Relaxed structures from a DFT study of amorphous Cu20Al80; melt-quenched

They can include metastable forms, forms that only their symmetry keeps from distorting, and reference structures, such as a clean host or a free molecule. Many lattices were held, and may come from another functional. Learned potentials proposed many of the starting structures, and made any amorphous part.

A cell of the glass (112 Al and 28 Cu atoms), relaxed in PBEsol with its volume free:
140
Lattice="13.0163 0 0 0 13.0163 0 0 0 13.0163" pbc="T T T"
Al 11.78 6.787 0.027
Al 7.196 8.901 0.367
Al 1.434 6.519 0.452
Al 1.669 11.439 0.514
Al 6.612 11.726 0.547
Al 6.575 5.94 0.609
Cu 9.133 10.92 0.555
Al 1.144 2.476 0.735
Al 0.437 8.91 0.707
Al 4.162 10.776 0.982
Al 5.91 3.403 1.151
Al 10.508 8.834 1.187
Al 8.533 0.291 1.451
Al 11.869 4.291 1.498
Al 3.984 5.737 1.497
Al 3.27 0.606 1.637
Cu 6.095 0.883 1.629
Al 3.036 8.364 1.628
Al 11.247 1.549 1.708
Al 9.077 4.763 1.668
Cu 3.431 3.232 1.875
Cu 8.209 7.147 1.985
Al 10.76 11.889 2.242
Cu 12.921 10.758 2.254
Al 0.622 0.177 2.36
Al 1.381 4.643 2.414
Al 5.699 7.845 2.374
Cu 6.033 10.247 2.439
Al 12.755 6.88 2.665
Al 8.445 9.617 2.79
Al 7.861 2.596 2.948
Cu 2.434 11.491 2.943
Al 6.533 5.143 3.229
Al 4.927 12.262 3.429
Al 4.899 2.002 3.465
Al 10.115 7.12 3.456
Cu 9.662 0.825 3.597
Al 10.55 3.283 3.63
Al 1.171 9.161 3.629
Al 1.782 2.286 3.652
Al 2.474 6.775 3.706
Al 11.221 9.614 3.834
Al 3.975 9.499 3.892
Al 3.982 4.454 4.087
Al 12.096 1.035 4.278
Al 7.337 0.351 4.503
Cu 4.886 6.839 4.471
Al 7.46 7.355 4.511
Al 9.37 11.516 4.513
Al 6.733 10.611 4.718
Al 0.203 11.631 4.684
Al 11.704 5.439 4.77
Al 8.704 4.798 4.9
Al 2.512 0.012 4.984
Al 1.296 4.574 5.136
Al 6.462 3.025 5.354
Al 9.216 2.108 5.736
Al 4.978 0.708 5.848
Al 0.829 7.312 5.767
Cu 12.732 9.479 5.797
Al 12.18 3.018 5.943
Al 3.201 2.66 6.048
Al 10.92 7.802 6.021
Al 6.064 5.52 6.136
Al 4.365 11.185 6.063
Al 8.382 9.111 6.173
Al 3.249 6.151 6.342
Al 4.779 8.445 6.344
Al 2.051 10.022 6.262
Al 10.923 12.884 6.404
Cu 10.489 10.395 6.475
Al 0.485 0.666 6.76
Al 8.183 11.917 6.918
Cu 7.187 1.189 6.983
Al 8.509 6.464 7.026
Cu 6.335 10.225 7.187
Al 10.132 4.179 7.381
Al 12.747 5.325 7.405
Cu 2.029 4.314 7.498
Al 12.743 11.184 7.622
Cu 2.631 8.128 7.731
Al 7.491 3.561 7.919
Cu 4.987 1.93 8.033
Al 4.452 4.342 8.026
Al 2.735 12.361 7.978
Cu 10.711 6.542 8.221
Al 12.807 8.117 8.188
Al 5.596 12.451 8.192
Al 9.454 1.061 8.288
Al 6.869 8.144 8.444
Al 2.046 2.007 8.491
Al 9.764 8.819 8.481
Al 12.057 2.318 8.574
Cu 6.47 5.723 8.57
Al 4.379 9.88 8.733
Al 10.244 11.56 8.857
Al 4.404 7.062 9.058
Al 1.71 9.944 9.135
Al 1.782 6.285 9.199
Al 7.728 10.559 9.263
Al 7.066 1.334 9.54
Cu 0.705 4.019 9.479
Al 11.471 4.847 9.808
Al 8.717 5.792 9.765
Al 9.407 3.087 9.99
Al 12.113 10.029 10.044
Al 0.73 12.492 9.976
Al 3.99 1.041 10.167
Al 5.694 3.59 10.256
Al 2.992 3.911 10.427
Al 11.197 0.702 10.552
Al 10.883 7.502 10.553
Cu 8.171 8.245 10.616
Al 5.969 12.082 10.795
Al 0.699 2.063 10.921
Al 3.295 11.405 10.894
Al 6.298 6.459 11.006
Al 5.613 9.179 11.011
Al 0.576 7.769 11.099
Al 8.718 12.694 11.099
Al 9.843 9.914 11.316
Al 3.399 6.352 11.513
Cu 1.011 10.279 11.485
Cu 7.572 10.546 11.666
Al 0.24 4.628 11.879
Cu 2.227 0.447 12.022
Al 7.655 4.175 12.001
Al 2.962 8.99 12.093
Al 6.577 1.548 12.211
Al 10.393 4.581 12.2
Al 3.867 2.4 12.528
Al 9.282 2.124 12.576
Cu 11.819 2.546 12.558
Al 9.003 6.862 12.562
Cu 4.57 12.967 12.58
Al 12.901 0.276 12.746
Al 11.85 10.853 12.776
Cu 2.53 4.439 12.902
Cu 4.936 7.693 12.946
Cu 10.491 12.991 12.856

A cell of the glass (112 Al and 28 Cu atoms), relaxed in PBEsol with its volume free:
140
Lattice="12.9943 0 0 0 12.9943 0 0 0 12.9943" pbc="T T T"
Al 12.098 4.268 -0.001
Al 7.378 5.03 0.028
Al 3.359 2.345 0.288
Al 1.789 4.905 0.302
Al 4.721 9.597 0.431
Al 11.915 12.956 0.44
Al 5.671 0.953 0.746
Al 6.45 7.514 0.759
Al 2.94 7.622 0.911
Al 8.017 2.42 1.01
Al 0.57 2.152 1.165
Cu 9.582 0.183 1.365
Al 9.687 4.616 1.436
Al 0.077 10.763 1.385
Cu 11.56 8.629 1.594
Al 9.911 10.669 1.649
Al 5.557 3.62 1.675
Al 9.165 7.336 1.954
Al 7.195 10.002 2.022
Al 2.653 10.352 2.005
Al 12.196 6.181 2.141
Al 2.462 0.103 2.165
Al 5.141 11.751 2.277
Al 2.826 3.803 2.514
Cu 1.759 6.074 2.454
Al 4.634 6.11 2.532
Al 0.886 8.417 2.561
Al 11.869 3.569 2.743
Al 7.358 0.187 2.779
Al 7.338 5.345 2.863
Al 11.86 0.048 3.063
Al 9.697 1.905 3.109
Al 4.74 8.866 3.133
Al 4.488 1.609 3.228
Cu 7.037 7.805 3.217
Al 0.924 1.75 3.749
Cu 10.92 7.617 3.743
Al 11.683 10.136 3.79
Al 7.168 2.688 3.941
Cu 9.314 4.237 3.918
Al 9.489 12 3.911
Al 8.999 9.28 3.956
Al 1.052 11.711 4.163
Al 0.894 4.675 4.344
Al 2.973 6.932 4.452
Al 3.803 11.152 4.453
Al 4.921 4.153 4.565
Cu 2.038 9.332 4.749
Al 6.71 11.008 4.749
Cu 2.803 2.991 4.816
Al 11.308 5.394 4.877
Al 0.152 7.621 4.999
Al 11.591 2.309 5.091
Al 8.76 6.624 5.065
Al 5.708 6.739 5.052
Al 2.971 0.483 5.323
Al 5.853 0.612 5.31
Cu 7.212 4.724 5.458
Al 8.684 0.96 5.594
Cu 7.273 8.627 5.653
Al 4.683 9.102 5.938
Al 11.427 12.577 5.851
Al 10.696 8.404 5.997
Al 12.909 10.201 6.213
Al 9.334 3.77 6.34
Al 9.229 10.652 6.298
Al 1.112 2.179 6.368
Al 2.626 4.957 6.461
Cu 6.473 2.661 6.613
Cu 0.192 5.731 6.587
Cu 0.865 12.565 6.622
Al 2.356 7.786 6.888
Al 3.949 2.554 7.035
Al 4.868 11.692 6.952
Al 2.442 10.607 7.055
Cu 10.496 1.694 7.168
Al 5.235 5.107 7.174
Al 7.467 12.285 7.365
Al 12.091 3.717 7.504
Al 10.642 6.116 7.494
Cu 6.664 9.946 7.625
Al 7.759 5.514 7.874
Al 5.94 7.583 7.908
Al 12.752 7.858 7.884
Al 8.626 8.211 7.861
Al 2.849 0.24 8.076
Al 8.226 1.803 8.202
Al 11.048 9.879 8.157
Al 12.615 1.082 8.27
Al 5.586 0.816 8.416
Al 10.269 12.546 8.417
Cu 3.54 4.395 8.818
Al 1.417 5.88 8.814
Al 4.462 9.726 8.841
Al 1.438 3.094 8.908
Cu 8.782 10.663 8.895
Al 0.262 11.449 8.935
Al 9.71 4.012 9.025
Cu 3.698 7.163 8.966
Al 6.088 3.351 9.055
Al 1.947 8.96 9.328
Cu 9.33 6.463 9.626
Cu 10.206 1.658 9.77
Cu 1.422 0.707 10.031
Al 7.931 12.741 10.04
Al 3.68 2.032 10.108
Al 5.209 5.625 10.214
Al 11.746 6.325 10.184
Al 11.969 3.39 10.305
Al 6.975 9.799 10.251
Cu 11.071 11.013 10.312
Al 9.703 8.781 10.377
Al 12.598 8.93 10.408
Al 2.63 11.538 10.422
Cu 7.575 4.792 10.453
Al 12.01 0.355 10.8
Al 8.117 2.439 10.932
Al 5.482 0.275 11.07
Cu 0.706 5.07 11.056
Al 7.435 7.182 11.111
Cu 4.819 10.665 11.148
Al 2.524 6.779 11.235
Al 4.869 8.133 11.155
Cu 3.251 4.165 11.37
Al 1.207 2.659 11.606
Al 9.766 4.657 11.663
Cu 0.122 11.245 11.783
Al 5.614 3.197 11.884
Al 1.888 9.492 12.208
Al 9.519 11.829 12.154
Cu 7.769 0.537 12.423
Al 1.49 0.178 12.513
Al 10.381 1.965 12.47
Al 11.216 9.754 12.489
Al 10.397 7.086 12.597
Al 0.126 7.251 12.679
Al 8.45 9.187 12.743
Al 6.738 11.34 12.666
Al 4.587 5.644 12.877
Al 3.825 12.088 12.929

A cell of the glass (112 Al and 28 Cu atoms), relaxed in PBEsol with its volume free:
140
Lattice="12.981 0 0 0 12.981 0 0 0 12.981" pbc="T T T"
Al 10.215 2.677 0.044
Cu 7.574 12.505 0.116
Al 3.042 0.962 0.207
Cu 6.211 4.22 0.238
Al 6.496 6.689 0.347
Cu 11.572 11.211 0.394
Al 12.653 4.171 0.531
Al 3.846 4.636 0.567
Al 0.772 12.428 0.72
Al 2.368 9.612 0.754
Cu 1.688 5.672 1.013
Al 9.936 0.009 1.105
Al 10.153 5.181 1.2
Al 11.01 7.753 1.187
Al 3.899 7.292 1.436
Al 5.04 2.364 1.581
Cu 12.818 9.483 1.631
Al 5.317 12.6 1.632
Al 1.917 2.961 1.698
Al 8.409 8.252 1.691
Al 12.291 1.536 1.801
Al 8.006 3.593 1.831
Al 4.939 9.926 1.77
Cu 3.022 11.8 1.793
Al 7.575 0.982 2.169
Al 10.259 10.15 2.212
Al 7.531 11.041 2.196
Cu 12.368 6.006 2.351
Al 1.428 7.646 2.553
Al 5.655 4.864 2.696
Cu 7.935 5.922 2.657
Al 12.078 12.005 2.898
Al 9.893 2.131 3.025
Al 6.099 7.647 3.019
Al 1.669 0.507 3.06
Al 12.035 3.749 3.251
Al 1.389 10.475 3.26
Al 1.44 4.98 3.496
Cu 4.185 0.938 3.652
Al 10.133 6.305 3.656
Al 12.077 8.348 3.786
Al 9.325 12.544 3.784
Al 3.569 8.832 3.946
Al 6.163 2.474 4.093
Al 3.476 3.304 4.097
Al 3.723 6.153 4.057
Al 8.52 9.453 4.199
Al 3.703 11.602 4.335
Al 6.474 12.69 4.326
Al 5.957 10.041 4.468
Al 12.312 1.249 4.607
Al 8.137 4.206 4.614
Al 10.881 10.635 4.928
Al 12.272 5.769 5.196
Al 7.733 6.805 5.177
Al 1.477 7.487 5.263
Al 10.507 3.266 5.372
Cu 5.346 7.54 5.368
Al 0.496 11.881 5.393
Al 2.24 1.141 5.555
Al 5.461 4.781 5.646
Al 8.146 1.532 5.728
Al 0.666 3.356 5.66
Al 10.153 7.988 5.741
Cu 2.072 9.947 5.664
Al 4.901 1.087 6.212
Cu 9.913 5.542 6.254
Al 8.939 11.867 6.341
Al 12.622 9.201 6.394
Al 7.456 9.213 6.683
Al 4.372 9.297 6.699
Al 10.607 0.962 6.774
Al 3.275 3.626 6.912
Al 3.575 6.527 6.906
Al 6.047 11.67 6.85
Cu 7.508 5.013 7.003
Al 3.219 11.83 7.035
Al 1.115 5.574 7.203
Cu 11.539 11.498 7.225
Al 0.243 0.691 7.512
Al 11.693 3.944 7.611
Al 6.356 2.831 7.663
Al 6.17 7.112 7.739
Cu 0.975 10.92 7.724
Al 11.718 6.961 7.762
Al 9.97 9.566 7.833
Al 9.107 3.245 7.9
Al 1.761 8.431 7.989
Al 8.828 7.041 8.108
Al 2.876 1.183 8.231
Cu 5.008 4.987 8.314
Cu 7.934 11.013 8.375
Al 8.239 0.66 8.556
Al 1.094 3.17 8.663
Cu 3.483 10.041 8.836
Al 5.46 0.45 9.009
Al 5.976 9.653 9.106
Al 12.269 9.788 9.201
Al 11.032 1.503 9.331
Cu 12.79 5.262 9.347
Al 7.438 5.014 9.465
Al 2.523 5.36 9.542
Al 4.089 7.622 9.506
Al 10.09 11.816 9.547
Cu 12.547 12.274 9.509
Al 4.163 3.039 9.558
Al 10.205 5.262 9.634
Al 2.112 11.892 9.686
Cu 10.577 7.846 9.835
Al 0.373 7.518 10.158
Al 8.598 9.393 10.237
Al 0.895 1.185 10.406
Al 6.828 2.539 10.432
Cu 9.343 3.11 10.544
Al 6.707 7.455 10.6
Al 7.203 11.813 10.6
Cu 3.492 0.736 10.694
Al 4.589 11.211 10.82
Al 12.08 3.421 10.933
Al 5.195 5.15 11.047
Al 2.33 9.285 10.953
Al 9.01 0.758 11.325
Al 2.188 3.372 11.544
Al 0.234 10.941 11.53
Cu 0.797 5.467 11.602
Al 11.428 6.198 11.834
Al 11.329 9.102 11.848
Al 11.681 0.296 11.864
Al 2.964 6.668 11.87
Al 5.64 0.541 12.026
Cu 4.598 2.743 11.98
Al 8.338 4.785 12.095
Al 9.033 7.453 12.118
Al 4.737 8.702 12.188
Al 9.442 11.096 12.184
Cu 2.605 11.601 12.208
Cu 0.518 1.912 12.717
Al 7.095 9.784 12.722
Cu 7.549 2.174 12.794
Al 0.568 7.699 12.897
